Relaxed structures: Zr3NbC2N2

In Zr3NbC2N2, one Nb atom in 4 was replaced by Mo, Ta or W. All runs used one cell of 32 atoms, in which the atoms and the lattice relaxed.

Mo substituting for Nb in Zr3NbC2N2 (R-3m), 1 in 4, relaxed in r2SCAN:
{"group": "R-3m", "cell": {"a": 6.486, "c": 31.704}, "sites": [["C", "6c", 0, 0, 0.3734], ["C", "18h", 0.0001, 0.5001, 0.3732], ["Mo", "3a", 0, 0, 0], ["N", "6c", 0, 0, 0.1253], ["N", "18h", 0.0004, 0.5002, 0.8746], ["Nb", "9e", 0, 0.5, 0], ["Zr", "3b", 0, 0, 0.5], ["Zr", "6c", 0, 0, 0.2523], ["Zr", "9d", 0, 0.5, 0.5], ["Zr", "18h", 0.0012, 0.5006, 0.7476]]}

Mo substituting for Nb in Zr3NbC2N2 (R-3m), 1 in 4, relaxed in PBEsol:
{"group": "R-3m", "cell": {"a": 6.432, "c": 31.487}, "sites": [["C", "6c", 0, 0, 0.1268], ["C", "18h", 0.0011, 0.5005, 0.127], ["Mo", "3b", 0, 0, 0.5], ["N", "6c", 0, 0, 0.3749], ["N", "18h", 0.0004, 0.5002, 0.3749], ["Nb", "9d", 0, 0.5, 0.5], ["Zr", "3a", 0, 0, 0], ["Zr", "6c", 0, 0, 0.248], ["Zr", "9e", 0, 0.5, 0], ["Zr", "18h", 0.0008, 0.5004, 0.2481]]}

Ta substituting for Nb in Zr3NbC2N2 (R-3m), 1 in 4, relaxed in r2SCAN:
{"group": "R-3m", "cell": {"a": 6.494, "c": 31.763}, "sites": [["C", "6c", 0, 0, 0.1264], ["C", "18h", 0.0022, 0.5011, 0.1267], ["N", "6c", 0, 0, 0.3743], ["N", "18h", 0.0002, 0.5001, 0.3744], ["Nb", "9d", 0, 0.5, 0.5], ["Ta", "3b", 0, 0, 0.5], ["Zr", "3a", 0, 0, 0], ["Zr", "6c", 0, 0, 0.2479], ["Zr", "9e", 0, 0.5, 0], ["Zr", "18h", 0.0003, 0.5002, 0.7519]]}

Ta substituting for Nb in Zr3NbC2N2 (R-3m), 1 in 4, relaxed in PBEsol:
{"group": "R-3m", "cell": {"a": 6.442, "c": 31.544}, "sites": [["C", "6c", 0, 0, 0.3734], ["C", "18h", 0.0017, 0.5008, 0.6268], ["N", "6c", 0, 0, 0.1254], ["N", "18h", 0.0001, 0.5001, 0.8747], ["Nb", "9e", 0, 0.5, 0], ["Ta", "3a", 0, 0, 0], ["Zr", "3b", 0, 0, 0.5], ["Zr", "6c", 0, 0, 0.2517], ["Zr", "9d", 0, 0.5, 0.5], ["Zr", "18h", 0.0003, 0.5001, 0.2515]]}

W substituting for Nb in Zr3NbC2N2 (R-3m), 1 in 4, relaxed in r2SCAN:
{"group": "R-3m", "cell": {"a": 6.481, "c": 31.713}, "sites": [["C", "6c", 0, 0, 0.1266], ["C", "18h", 0.0035, 0.5017, 0.1271], ["N", "6c", 0, 0, 0.3747], ["N", "18h", 0.0006, 0.5003, 0.3747], ["Nb", "9d", 0, 0.5, 0.5], ["W", "3b", 0, 0, 0.5], ["Zr", "3a", 0, 0, 0], ["Zr", "6c", 0, 0, 0.2474], ["Zr", "9e", 0, 0.5, 0], ["Zr", "18h", 0.0004, 0.5002, 0.2479]]}

W substituting for Nb in Zr3NbC2N2 (R-3m), 1 in 4, relaxed in PBEsol:
{"group": "R-3m", "cell": {"a": 6.429, "c": 31.493}, "sites": [["C", "6c", 0, 0, 0.1268], ["C", "18h", 0.0037, 0.5018, 0.1272], ["N", "6c", 0, 0, 0.3748], ["N", "18h", 0.0006, 0.5003, 0.3749], ["Nb", "9d", 0, 0.5, 0.5], ["W", "3b", 0, 0, 0.5], ["Zr", "3a", 0, 0, 0], ["Zr", "6c", 0, 0, 0.2478], ["Zr", "9e", 0, 0.5, 0], ["Zr", "18h", 0.0002, 0.5001, 0.2483]]}
